Relaxed surfaces of Cs2Cd6S7 (P42nm)

Miller indices refer to the conventional cell with roughly a = 14.1 Å, c = 4.2 Å. A slab's termination, or an adsorbate's site, needn't be the most stable one. Unless it was free, the lattice is the bulk crystal's, which may come from another functional.

A (110) slab (48 Cd, 16 Cs and 56 S atoms), relaxed in r2SCAN+rVV10 with the first 76 atoms held:
120
Lattice="8.3247 0 0 0 19.6765 0 0 0 36.0565" pbc="T T F"
S 0.032 2.913 12.627
S 4.194 2.913 12.627
S 0.032 16.763 12.627
S 4.194 16.763 12.627
Cs 2.206 0 12.729
Cs 6.369 0 12.729
S 2.113 6.717 12.835
S 6.275 6.717 12.835
S 2.113 12.959 12.835
S 6.275 12.959 12.835
Cd 2.111 4.243 13.15
Cd 6.273 4.243 13.15
Cd 2.111 15.434 13.15
Cd 6.273 15.434 13.15
Cd 1.979 9.838 13.469
Cd 6.141 9.838 13.469
S 0.712 0 15.748
S 4.874 0 15.748
Cd 4.06 2.28 15.748
Cd 8.222 2.28 15.748
S 2.058 3.762 15.748
S 6.221 3.762 15.748
Cs 0.125 6.819 15.748
Cs 4.288 6.819 15.748
S 2.793 9.838 15.748
S 6.956 9.838 15.748
Cs 0.125 12.858 15.748
Cs 4.288 12.858 15.748
S 2.058 15.914 15.748
S 6.221 15.914 15.748
Cd 4.06 17.397 15.748
Cd 8.222 17.397 15.748
Cd 1.979 9.838 18.028
Cd 6.141 9.838 18.028
Cd 2.111 4.243 18.347
Cd 6.273 4.243 18.347
Cd 2.111 15.434 18.347
Cd 6.273 15.434 18.347
S 2.113 6.717 18.661
S 6.275 6.717 18.661
S 2.113 12.959 18.661
S 6.275 12.959 18.661
Cs 2.206 0 18.768
Cs 6.369 0 18.768
S 0.032 2.913 18.87
S 4.194 2.913 18.87
S 0.032 16.763 18.87
S 4.194 16.763 18.87
S 4.139 9.838 19.51
S 8.302 9.838 19.51
Cd 0.03 7.239 19.991
Cd 4.192 7.239 19.991
Cd 0.03 12.437 19.991
Cd 4.192 12.437 19.991
Cd 0.03 2.599 21.344
Cd 4.192 2.599 21.344
Cd 0.03 17.078 21.344
Cd 4.192 17.078 21.344
S 4.139 0 21.825
S 8.302 0 21.825
S 0.032 6.925 22.465
S 4.194 6.925 22.465
S 0.032 12.751 22.465
S 4.194 12.751 22.465
Cs 2.206 9.838 22.567
Cs 6.369 9.838 22.567
S 2.113 3.121 22.674
S 6.275 3.121 22.674
S 2.113 16.555 22.674
S 6.275 16.555 22.674
Cd 2.111 5.595 22.988
Cd 6.273 5.595 22.988
Cd 2.111 14.081 22.988
Cd 6.273 14.081 22.988
Cd 1.979 0 23.307
Cd 6.141 0 23.307
S 6.286 3.288 8.809
S 6.286 16.388 8.809
S 2.125 3.152 8.941
S 2.125 16.524 8.941
Cd 2.152 0 9.013
Cd 2.114 5.548 9.039
Cd 6.276 5.652 9.049
S 0.063 7.026 9.022
S 4.166 7.027 9.021
S 4.166 12.65 9.021
S 0.063 12.651 9.022
Cd 6.276 14.025 9.049
Cd 2.114 14.129 9.039
Cs 2.105 9.838 9.073
Cs 6.267 9.838 9.077
S 4.445 0 9.573
S 8.185 0 9.566
Cd 4.298 2.518 10.111
Cd 8.277 2.517 10.108
Cd 4.298 17.158 10.111
Cd 8.277 17.16 10.108
Cd 0.032 7.244 11.527
Cd 4.189 7.244 11.527
Cd 0.032 12.432 11.527
Cd 4.189 12.432 11.527
S 4.138 9.838 11.98
S 8.298 9.838 11.98
Cd 4.009 7.664 25.449
Cd 8.181 7.668 25.45
Cd 4.009 12.013 25.449
Cd 8.181 12.008 25.45
Cs 0.013 3.268 25.569
Cs 4.18 3.594 25.576
S 2.051 6.122 25.56
S 6.242 6.124 25.56
S 0.893 9.838 25.605
S 5.043 9.838 25.601
S 2.051 13.555 25.56
S 6.242 13.553 25.56
Cs 4.18 16.082 25.576
Cs 0.013 16.408 25.569
S 1.833 0 25.791
S 6.446 0 25.774
Cd 4.138 0 25.887
